Relaxed structures from a DFT study of Co(cyclo[CCHCHCHCH]) adsorbed on Co/Si-terminated CoSi(100)

They can include metastable forms and reference structures, such as a clean host or a free molecule. Learned potentials proposed many of the starting structures, and made any amorphous part.

A slab (C5Co49H4Si48), relaxed in rev-vdW-DF2 with the first 48 atoms held:
106
Lattice="12.4992 0 0 -3.1248 9.3744 0 0 0 25" pbc="T T F"
Co 0 2.219 6
Co 6.25 2.219 6
Co 3.125 5.344 6
Co 9.374 5.344 6
Co 0 8.469 6
Co 6.25 8.469 6
Si 0.983 0 6.055
Si 7.232 0 6.055
Si 4.107 3.125 6.055
Si 10.357 3.125 6.055
Si 0.983 6.25 6.055
Si 7.232 6.25 6.055
Si 4.687 0.58 6.874
Si 10.937 0.58 6.874
Co 2.468 1.562 6.929
Co 8.718 1.562 6.929
Si 1.562 3.704 6.874
Si 7.812 3.704 6.874
Co -0.657 4.687 6.929
Co 5.593 4.687 6.929
Si -1.562 6.829 6.874
Si 4.687 6.829 6.874
Co 2.468 7.812 6.929
Co 8.718 7.812 6.929
Co 4.687 2.468 8.21
Co 10.937 2.468 8.21
Co 1.562 5.593 8.21
Co 7.812 5.593 8.21
Co -1.562 8.718 8.21
Co 4.687 8.718 8.21
Si 0.58 1.562 8.264
Si 6.829 1.562 8.264
Si 3.704 4.687 8.264
Si 9.954 4.687 8.264
Si 0.58 7.812 8.264
Si 6.829 7.812 8.264
Co 5.344 0 9.139
Co 11.594 0 9.139
Si 3.125 0.983 9.084
Si 9.374 0.983 9.084
Co 2.219 3.125 9.139
Co 8.469 3.125 9.139
Si 0 4.107 9.084
Si 6.25 4.107 9.084
Co -0.906 6.25 9.139
Co 5.344 6.25 9.139
Si 3.125 7.232 9.084
Si 9.374 7.232 9.084
Co 0.009 2.228 10.429
Co 6.254 2.213 10.427
Co 3.149 5.335 10.408
Co 9.384 5.342 10.418
Co 0.022 8.466 10.434
Co 6.263 8.464 10.427
Si 0.99 0.015 10.494
Si 7.234 0.001 10.486
Si 4.106 3.117 10.494
Si 10.356 3.136 10.507
Si 0.992 6.234 10.463
Si 7.234 6.242 10.496
Si 4.682 0.565 11.347
Si 10.94 0.582 11.299
Co 2.483 1.547 11.339
Co 8.729 1.538 11.305
Si 1.56 3.69 11.295
Si 7.819 3.692 11.302
Co -0.667 4.708 11.345
Co 5.612 4.658 11.308
Si -1.558 6.82 11.305
Si 4.701 6.815 11.301
Co 2.505 7.777 11.29
Co 8.727 7.793 11.298
Co 4.718 2.498 12.618
Co 10.981 2.497 12.627
Co 1.618 5.59 12.563
Co 7.872 5.603 12.626
Co -1.556 8.698 12.597
Co 4.73 8.74 12.601
Si 0.637 7.715 12.679
Si 6.83 1.527 12.835
Si 3.738 4.683 12.848
Si 6.852 7.803 12.835
Si 0.614 1.554 12.866
Si 10.01 4.665 12.923
Co 2.183 3.138 13.411
Co 8.451 3.062 13.398
Co 5.35 6.198 13.404
Si 9.413 7.194 13.426
Co 8.452 9.327 13.404
Si 9.467 0.944 13.457
Si 0.071 4.095 13.499
Si 6.338 4.057 13.466
Si 3.239 7.19 13.469
Co 2.214 9.284 13.455
Si 3.183 1.081 13.623
Co -0.925 6.189 13.616
Co 0.04 8.504 14.653
C -0.729 6.803 15.427
H 1.451 6.25 15.635
C 0.645 6.94 15.88
H -2.483 8.174 15.89
C -1.423 7.949 16.001
C 0.8 8.172 16.576
C -0.491 8.79 16.67
H 1.729 8.568 16.981
H 2.41 0.361 17.157

A slab (C5Co49H4Si48), relaxed in rev-vdW-DF2 with the first 48 atoms held:
106
Lattice="12.4992 0 0 -3.1248 9.3744 0 0 0 25" pbc="T T F"
Co 0 2.219 6
Co 6.25 2.219 6
Co 3.125 5.344 6
Co 9.374 5.344 6
Co 0 8.469 6
Co 6.25 8.469 6
Si 0.983 0 6.055
Si 7.232 0 6.055
Si 4.107 3.125 6.055
Si 10.357 3.125 6.055
Si 0.983 6.25 6.055
Si 7.232 6.25 6.055
Si 4.687 0.58 6.874
Si 10.937 0.58 6.874
Co 2.468 1.562 6.929
Co 8.718 1.562 6.929
Si 1.562 3.704 6.874
Si 7.812 3.704 6.874
Co -0.657 4.687 6.929
Co 5.593 4.687 6.929
Si -1.562 6.829 6.874
Si 4.687 6.829 6.874
Co 2.468 7.812 6.929
Co 8.718 7.812 6.929
Co 4.687 2.468 8.21
Co 10.937 2.468 8.21
Co 1.562 5.593 8.21
Co 7.812 5.593 8.21
Co -1.562 8.718 8.21
Co 4.687 8.718 8.21
Si 0.58 1.562 8.264
Si 6.829 1.562 8.264
Si 3.704 4.687 8.264
Si 9.954 4.687 8.264
Si 0.58 7.812 8.264
Si 6.829 7.812 8.264
Co 5.344 0 9.139
Co 11.594 0 9.139
Si 3.125 0.983 9.084
Si 9.374 0.983 9.084
Co 2.219 3.125 9.139
Co 8.469 3.125 9.139
Si 0 4.107 9.084
Si 6.25 4.107 9.084
Co -0.906 6.25 9.139
Co 5.344 6.25 9.139
Si 3.125 7.232 9.084
Si 9.374 7.232 9.084
Co 0.015 2.217 10.428
Co 6.263 2.208 10.425
Co 3.141 5.338 10.421
Co 9.387 5.353 10.427
Co 0.025 8.467 10.421
Co 6.258 8.469 10.415
Si 4.109 3.11 10.504
Si 10.355 3.134 10.469
Si 0.99 6.251 10.489
Si 7.23 6.257 10.501
Si -2.131 9.372 10.492
Si 4.108 9.366 10.502
Si 4.689 0.56 11.319
Si 10.939 0.555 11.327
Co 2.497 1.539 11.324
Co 8.731 1.53 11.312
Si 1.585 3.703 11.305
Si 7.817 3.688 11.303
Co 5.606 4.647 11.313
Co -0.645 4.677 11.29
Si -1.552 6.831 11.298
Si 4.707 6.813 11.301
Co 2.505 7.778 11.31
Co 8.713 7.819 11.33
Co 4.737 2.465 12.628
Co 10.939 2.5 12.563
Co 1.607 5.615 12.605
Co 7.85 5.601 12.609
Co -1.476 8.733 12.597
Co 4.775 8.729 12.629
Si 0.538 1.603 12.709
Si 6.866 1.54 12.844
Si 9.984 4.671 12.843
Si 0.624 7.799 12.841
Si 3.724 4.638 12.853
Si 6.904 7.793 12.928
Co 8.472 3.062 13.414
Co -0.917 6.203 13.404
Co 5.347 6.181 13.391
Si 9.465 7.166 13.444
Co 2.255 9.299 13.403
Si 9.478 0.948 13.477
Co 2.142 3.096 13.46
Si 6.346 4.047 13.468
Si 0.058 4.102 13.457
Si 3.244 7.174 13.458
Si 3.29 0.94 13.617
Co 8.504 9.27 13.615
Co 1.33 0.912 14.664
C 12.142 0.165 15.449
H 11.597 2.349 15.614
C -0.22 1.544 15.881
H -2.116 7.789 15.936
C -2.339 8.85 16.038
C 1.016 1.707 16.572
C 1.633 0.418 16.685
H 1.419 2.643 16.954
H 2.586 0.204 17.165

A slab (C5Co49H4Si48), relaxed in rev-vdW-DF2 with the first 48 atoms held:
106
Lattice="12.4992 0 0 -3.1248 9.3744 0 0 0 25" pbc="T T F"
Co 0 2.219 6
Co 6.25 2.219 6
Co 3.125 5.344 6
Co 9.374 5.344 6
Co 0 8.469 6
Co 6.25 8.469 6
Si 0.983 0 6.055
Si 7.232 0 6.055
Si 4.107 3.125 6.055
Si 10.357 3.125 6.055
Si 0.983 6.25 6.055
Si 7.232 6.25 6.055
Si 4.687 0.58 6.874
Si 10.937 0.58 6.874
Co 2.468 1.562 6.929
Co 8.718 1.562 6.929
Si 1.562 3.704 6.874
Si 7.812 3.704 6.874
Co -0.657 4.687 6.929
Co 5.593 4.687 6.929
Si -1.562 6.829 6.874
Si 4.687 6.829 6.874
Co 2.468 7.812 6.929
Co 8.718 7.812 6.929
Co 4.687 2.468 8.21
Co 10.937 2.468 8.21
Co 1.562 5.593 8.21
Co 7.812 5.593 8.21
Co -1.562 8.718 8.21
Co 4.687 8.718 8.21
Si 0.58 1.562 8.264
Si 6.829 1.562 8.264
Si 3.704 4.687 8.264
Si 9.954 4.687 8.264
Si 0.58 7.812 8.264
Si 6.829 7.812 8.264
Co 5.344 0 9.139
Co 11.594 0 9.139
Si 3.125 0.983 9.084
Si 9.374 0.983 9.084
Co 2.219 3.125 9.139
Co 8.469 3.125 9.139
Si 0 4.107 9.084
Si 6.25 4.107 9.084
Co -0.906 6.25 9.139
Co 5.344 6.25 9.139
Si 3.125 7.232 9.084
Si 9.374 7.232 9.084
Co 0 2.216 10.43
Co 6.28 2.216 10.412
Co 3.157 5.341 10.422
Co 9.383 5.339 10.427
Co 0.01 8.479 10.424
Co 6.257 8.465 10.433
Si 0.977 0.007 10.495
Si 4.118 3.116 10.468
Si 10.359 3.124 10.518
Si 7.232 6.25 10.495
Si 0.985 6.261 10.464
Si 4.115 9.365 10.499
Si 4.716 0.566 11.279
Si 10.939 0.585 11.312
Co 8.742 1.536 11.317
Co 2.484 1.552 11.324
Si 1.554 3.667 11.31
Si 7.823 3.695 11.312
Co -0.662 4.667 11.33
Co 5.626 4.657 11.3
Si -1.571 6.841 11.277
Co 2.495 7.787 11.318
Co 8.719 7.795 11.307
Si 4.686 6.808 11.352
Co 1.543 5.551 12.506
Co 4.766 2.465 12.568
Co 7.844 5.617 12.623
Co 4.722 8.729 12.632
Co -1.524 8.768 12.614
Co 11.016 2.52 12.676
Si 3.766 4.617 12.715
Si 0.608 1.576 12.841
Si 0.621 7.801 12.813
Si 6.881 1.55 12.867
Si 9.981 4.687 12.874
Si 6.825 7.772 12.853
Co -0.942 6.262 13.345
Si 3.253 0.902 13.426
Co 8.471 3.082 13.419
Si 9.457 7.21 13.449
Co 2.216 9.349 13.39
Co 8.447 9.331 13.409
Si 9.469 0.951 13.47
Co 2.311 3.017 13.458
Si 6.348 4.06 13.491
Co 5.301 6.152 13.492
Si 3.166 7.254 13.593
Si 0.076 4.162 13.653
Co 2.803 5.309 14.627
C 1 4.424 15.326
H 2.171 2.476 15.495
C 2.132 3.567 15.649
H 0.64 6.579 15.885
C 1.273 5.695 15.956
C 3.072 4.316 16.439
C 2.522 5.617 16.654
H 4.008 3.937 16.842
H 2.97 6.409 17.25

A slab (C5Co49H4Si48, net moment 0.9 μB), relaxed in rev-vdW-DF2 with the first 48 atoms held:
106
Lattice="12.4992 0 0 -3.1248 9.3744 0 0 0 25" pbc="T T F"
Co 0 2.219 6
Co 6.25 2.219 6
Co 3.125 5.344 6
Co 9.374 5.344 6
Co 0 8.469 6
Co 6.25 8.469 6
Si 0.983 0 6.055
Si 7.232 0 6.055
Si 4.107 3.125 6.055
Si 10.357 3.125 6.055
Si 0.983 6.25 6.055
Si 7.232 6.25 6.055
Si 4.687 0.58 6.874
Si 10.937 0.58 6.874
Co 2.468 1.562 6.929
Co 8.718 1.562 6.929
Si 1.562 3.704 6.874
Si 7.812 3.704 6.874
Co -0.657 4.687 6.929
Co 5.593 4.687 6.929
Si -1.562 6.829 6.874
Si 4.687 6.829 6.874
Co 2.468 7.812 6.929
Co 8.718 7.812 6.929
Co 4.687 2.468 8.21
Co 10.937 2.468 8.21
Co 1.562 5.593 8.21
Co 7.812 5.593 8.21
Co -1.562 8.718 8.21
Co 4.687 8.718 8.21
Si 0.58 1.562 8.264
Si 6.829 1.562 8.264
Si 3.704 4.687 8.264
Si 9.954 4.687 8.264
Si 0.58 7.812 8.264
Si 6.829 7.812 8.264
Co 5.344 0 9.139
Co 11.594 0 9.139
Si 3.125 0.983 9.084
Si 9.374 0.983 9.084
Co 2.219 3.125 9.139
Co 8.469 3.125 9.139
Si 0 4.107 9.084
Si 6.25 4.107 9.084
Co -0.906 6.25 9.139
Co 5.344 6.25 9.139
Si 3.125 7.232 9.084
Si 9.374 7.232 9.084
Co 0.011 2.215 10.423
Co 6.261 2.212 10.426
Co 3.13 5.343 10.427
Co 9.38 5.341 10.427
Co 0.031 8.475 10.411
Co 6.258 8.467 10.424
Si 7.234 0.001 10.5
Si 4.104 3.11 10.504
Si 10.355 3.131 10.504
Si 7.228 6.249 10.498
Si 0.982 6.254 10.486
Si -2.124 9.36 10.457
Si 4.711 0.56 11.313
Si 10.925 0.57 11.306
Co 8.735 1.536 11.323
Si 1.556 3.716 11.306
Si 7.811 3.693 11.305
Co -0.646 4.671 11.322
Co 5.601 4.654 11.307
Si -1.562 6.808 11.287
Si 4.696 6.825 11.298
Co 2.485 7.787 11.305
Co 8.716 7.806 11.313
Co 2.517 1.523 11.357
Co -1.516 8.691 12.547
Si 0.602 1.468 12.602
Co 4.706 2.448 12.633
Co 10.959 2.474 12.625
Co 7.845 5.61 12.616
Co 1.572 5.654 12.608
Co 4.743 8.736 12.622
Si 3.72 4.697 12.793
Si 6.847 1.546 12.854
Si 9.974 4.676 12.853
Si 0.6 7.822 12.868
Si 6.874 7.806 12.878
Co 2.252 3.136 13.366
Co 8.447 3.075 13.413
Co -0.948 6.247 13.411
Co 5.332 6.198 13.399
Co 2.23 9.31 13.42
Co 8.48 9.356 13.449
Si 9.467 0.957 13.501
Si 6.323 4.056 13.465
Si 3.215 7.186 13.463
Si 9.44 7.201 13.453
Si 3.22 0.883 13.647
Si 0.016 4.178 13.568
Co 0.373 2.241 14.644
C 2.151 1.302 15.214
H 2.799 3.45 15.58
H -2.322 8.917 15.629
C 2.058 2.655 15.737
C 1.019 0.596 15.783
C 0.274 1.486 16.624
C 0.905 2.759 16.599
H 0.597 3.647 17.146
H 11.882 1.224 17.189
